Relaxed surfaces of AgO (P21/c)

Miller indices refer to the conventional cell with roughly a = 5.9 Å, b = 3.5 Å, c = 5.5 Å, beta = 107.5°. A slab's termination, or an adsorbate's site, needn't be the most stable one. Unless it was free, the lattice is the bulk crystal's, which may come from another functional.

A (111) slab (20 Ag and 20 O atoms), relaxed in r2SCAN:
40
Lattice="6.5643 0 0 0.4576 6.7714 0 0 0 25.0219" pbc="T T F"
O 5.334 1.927 7.054
Ag 6.582 3.588 7.564
O 5.135 5.772 7.585
Ag 6.244 0.221 7.655
Ag 2.981 0.147 7.755
O 1.309 1.419 7.875
O 1.214 5.3 8.049
Ag 3.816 2.906 8.067
O 3.155 4.001 9.739
Ag 1.345 1.811 9.953
Ag 1.539 5.154 10.037
Ag 4.807 5.114 10.164
Ag 4.681 1.64 10.35
O 3.225 0.077 10.508
O 5.905 3.383 10.487
O 6.464 6.265 10.463
O 1.305 2.215 12.047
O 1.949 5.072 12.06
Ag 2.946 3.315 12.511
Ag 6.228 3.315 12.511
Ag 3.174 6.7 12.511
Ag 6.456 6.7 12.511
O 3.942 1.557 12.962
O 4.586 4.414 12.975
O 6.551 3.246 14.534
O 2.666 6.552 14.514
O 5.991 0.364 14.559
Ag 1.21 4.989 14.672
Ag 1.084 1.515 14.858
Ag 4.352 1.475 14.985
Ag 4.546 4.818 15.068
O 2.736 2.628 15.283
O 4.677 1.329 16.973
Ag 2.075 3.723 16.955
O 4.582 5.21 17.147
Ag 2.91 6.482 17.267
O 0.756 0.857 17.437
Ag 6.211 6.408 17.367
Ag 5.873 3.041 17.458
O 0.557 4.702 17.968

A (11-1) slab (16 Ag and 16 O atoms), relaxed in r2SCAN with the first 14 atoms held:
32
Lattice="6.5643 0 0 3.2282 5.9103 0 0 0 25.0267" pbc="T T F"
O 2.796 0.072 10.4
Ag 2.771 2.072 11.119
Ag 6.053 2.072 11.119
Ag 4.385 5.027 11.119
Ag 7.667 5.027 11.119
O 2.745 4.072 11.838
O 4.821 0.759 12.248
O 5.388 4.422 12.779
O 0.899 1.108 13.189
Ag 2.542 0.153 13.908
Ag 5.824 0.153 13.908
Ag 4.156 3.108 13.908
Ag 7.438 3.108 13.908
O 7.413 5.108 14.627
O 2.793 2.189 7.425
O 7.988 4.978 7.609
Ag 4.659 1.048 8.304
Ag 3.031 3.964 8.321
Ag 6.334 4.089 8.325
Ag 1.454 1.033 8.398
O 4.713 3.062 8.981
O 3.376 5.673 9.413
O 7.367 3.324 10.052
O 2.842 1.856 14.974
O 3.497 5.417 15.614
O 5.495 2.118 16.046
Ag 8.754 4.147 16.628
Ag 3.875 1.091 16.701
Ag 7.178 1.216 16.706
Ag 5.549 4.133 16.723
O 2.221 0.202 17.418
O 7.416 2.991 17.601

A (110) slab (32 Ag and 32 O atoms), relaxed in r2SCAN:
64
Lattice="6.7868 0 0 2.7841 10.7146 0 0 0 26.305" pbc="T T F"
O 6.686 9.158 7.398
Ag 3.277 0.362 7.593
Ag 8.812 10.604 7.781
Ag 8.299 8.004 8.091
O 6.43 6.837 8.435
Ag 5.051 8.291 8.364
O 2.245 1.955 8.492
O 5.671 2.004 8.454
O 3.941 10.018 8.533
O 3.328 7.194 8.58
Ag 3.975 3.244 8.779
Ag 7.366 3.238 8.772
O 2.307 4.51 8.92
O 5.717 4.353 9.314
Ag 1.829 0.588 10.024
Ag 3.105 5.919 10.111
Ag 5.173 0.815 10.227
Ag 6.571 5.994 10.215
O 4.005 7.293 11.282
O 2.654 1.894 11.383
O 7.771 7.579 11.479
Ag 2.673 8.812 11.532
O 4.298 10.043 11.614
O 6.517 2.24 11.671
Ag 1.373 3.445 11.704
Ag 4.748 3.482 11.742
O 2.975 4.705 11.747
Ag 6.067 8.867 11.67
O 6.842 4.998 12.014
O 8.202 10.349 12.022
Ag 4.471 6.371 13.134
Ag 7.868 6.355 13.129
Ag 3.156 0.893 13.171
Ag 6.546 0.909 13.176
O 0.785 2.266 14.291
O 2.21 7.63 14.283
O 4.652 2.559 14.558
Ag 2.879 3.782 14.563
Ag 6.255 3.819 14.601
O 7.897 5.024 14.634
Ag 4.345 9.112 14.635
O 6.113 7.936 14.691
Ag 7.738 9.167 14.773
O 9.427 10.4 14.826
O 4.973 5.37 14.922
O 6.406 10.686 15.023
Ag 1.056 1.27 16.09
Ag 2.454 6.45 16.078
Ag 4.522 1.345 16.194
Ag 5.798 6.676 16.281
O 1.911 2.911 16.991
O 5.321 2.755 17.385
Ag 3.653 4.02 17.526
Ag 7.048 4.026 17.533
O 4.299 0.07 17.725
O 5.382 5.309 17.813
O 6.471 7.961 17.772
O 1.197 0.427 17.87
O 1.957 5.261 17.851
Ag 5.361 9.688 17.941
Ag 8.9 9.975 18.215
Ag 8.386 7.374 18.524
Ag 4.35 6.902 18.712
O 3.726 8.821 18.907

A (011) slab (32 Ag and 32 O atoms), relaxed in r2SCAN:
64
Lattice="6.5643 0 0 -2.8785 11.2318 0 0 0 26.1419" pbc="T T F"
O 5.813 2.186 7.749
Ag 2.155 5.548 7.701
Ag 6.356 0.267 8.159
O 3.643 7.12 8.22
O 2.408 1.855 8.382
O 0.726 7.272 8.448
Ag 4.14 3.021 8.697
Ag 0.817 3.146 8.716
Ag -1.001 8.445 8.66
Ag 2.3 8.502 8.779
O 3.901 9.682 8.987
O -0.863 4.291 9.171
O 2.586 4.128 9.641
O 1.001 9.831 9.671
Ag 2.087 0.486 9.986
Ag 0.5 6.009 10.128
Ag 3.91 5.912 10.188
Ag 5.006 0.338 10.474
O -1.409 7.395 11.225
O 0.007 1.721 11.253
O 2.368 7.942 11.426
O 3.878 2.281 11.527
Ag 2.212 3.432 11.62
Ag 0.706 9.091 11.562
Ag 5.53 3.45 11.713
Ag 4.043 9.091 11.67
O -0.896 10.319 11.653
O 0.598 4.668 11.758
O 4.422 4.986 12.609
O 2.959 10.545 12.707
Ag 2.348 6.536 12.944
Ag 0.514 0.941 13.083
Ag -0.93 6.619 13.058
Ag 3.8 1.024 13.198
O 0.31 8.247 13.435
O 1.726 2.574 13.533
O 5.55 2.893 14.383
Ag 0.618 4.11 14.429
Ag 3.936 4.129 14.522
O 4.166 8.473 14.489
Ag -0.773 9.701 14.471
O 2.27 5.28 14.615
Ag 2.564 9.702 14.579
O 0.902 10.851 14.716
O 0.993 0.166 14.917
O -0.423 5.839 14.889
Ag 1.142 7.222 15.667
Ag 2.238 1.648 15.954
Ag 5.648 1.552 16.014
Ag 4.061 7.074 16.156
O 3.562 3.433 16.5
O 2.268 8.961 16.47
O 0.447 3.269 16.971
O -0.632 9.11 17.155
Ag 5.331 4.415 17.426
Ag 2.008 4.54 17.445
Ag 0.969 10.291 17.363
Ag -2.294 10.347 17.482
O 5.422 0.289 17.694
O 3.74 5.705 17.759
O 2.505 0.44 17.921
Ag -0.208 7.293 17.983
Ag 3.993 2.012 18.441
O 0.335 5.374 18.393
